Relaxed structures from a DFT study of gaseous TaCl4(SMe); name: tetrachloro(methanethiolato)tantalum

They can include metastable forms and fragments. An ion may have rearranged or come apart. Learned potentials proposed many of the starting structures.

The neutral form of TaCl4(SMe) (1 C, 4 Cl, 3 H, 1 S and 1 Ta atoms, singlet), relaxed in ωB97X-D3(BJ):
10
pbc="F F F"
Ta -0.676 1.108 -0.766
Cl -1.878 2.592 0.477
Cl 0.347 1.746 -2.699
Cl -2.556 0.385 -1.89
Cl 1.238 1.533 0.462
C 0.825 -1.491 0.972
S -0.584 -1.131 -0.109
H 0.758 -2.553 1.207
H 1.762 -1.285 0.459
H 0.764 -0.905 1.886

The cation of TaCl4(SMe) (1 C, 4 Cl, 3 H, 1 S and 1 Ta atoms, charge +1, doublet), relaxed in ωB97X-D3(BJ):
10
pbc="F F F"
Ta -0.423 1.326 -0.873
Cl -2.184 2.306 0.081
Cl -0.088 2.766 -2.545
Cl -0.79 -0.503 -2.117
Cl 1.559 1.551 0.144
C 0.485 -1.591 1.044
S -0.857 -0.422 1.082
H 0.165 -2.513 1.527
H 0.834 -1.771 0.028
H 1.299 -1.148 1.629

The anion of TaCl4(SMe) (1 C, 4 Cl, 3 H, 1 S and 1 Ta atoms, charge -1, doublet), relaxed in ωB97X-D3(BJ):
10
pbc="F F F"
Ta -0.681 1.083 -0.761
Cl -1.946 2.464 0.645
Cl 0.452 1.573 -2.751
Cl -2.662 0.528 -2.009
Cl 1.305 1.679 0.486
C 0.822 -1.487 0.964
S -0.602 -1.153 -0.118
H 0.794 -2.547 1.224
H 1.754 -1.257 0.452
H 0.764 -0.884 1.869

The neutral form of TaCl3(SMe) (1 C, 3 Cl, 3 H, 1 S and 1 Ta atoms, doublet), relaxed in ωB97X-D3(BJ):
9
pbc="F F F"
Ta 0.212 -1.509 0.372
Cl -1.996 -1.861 -0.105
Cl 0.884 -2.895 2.063
Cl 1.713 -1.592 -1.35
C -0.206 1.646 -0.317
S 0.318 0.644 1.117
H -1.205 1.353 -0.639
H -0.222 2.69 -0.005
H 0.503 1.525 -1.136

The cation of TaCl3(SMe) (1 C, 3 Cl, 3 H, 1 S and 1 Ta atoms, charge +1, singlet), relaxed in ωB97X-D3(BJ):
9
pbc="F F F"
Ta 0.143 -1.281 0.391
Cl -2.053 -1.474 0.088
Cl 0.83 -2.714 1.916
Cl 1.254 -1.59 -1.512
C -0.092 1.463 -0.3
S 0.623 0.751 1.235
H -0.469 0.721 -1.018
H -0.93 2.093 -0.006
H 0.694 2.031 -0.793

The anion of TaCl3(SMe) (1 C, 3 Cl, 3 H, 1 S and 1 Ta atoms, charge -1, triplet), relaxed in ωB97X-D3(BJ):
9
pbc="F F F"
Ta -0.675 0.747 -1.243
Cl 0.89 2.072 -2.446
Cl -2.69 2.022 -1.336
Cl -0.368 -1.467 -2.057
C 0.672 -0.769 1.437
S -0.659 0.434 1.11
H 1.647 -0.334 1.21
H 0.533 -1.663 0.829
H 0.649 -1.043 2.495
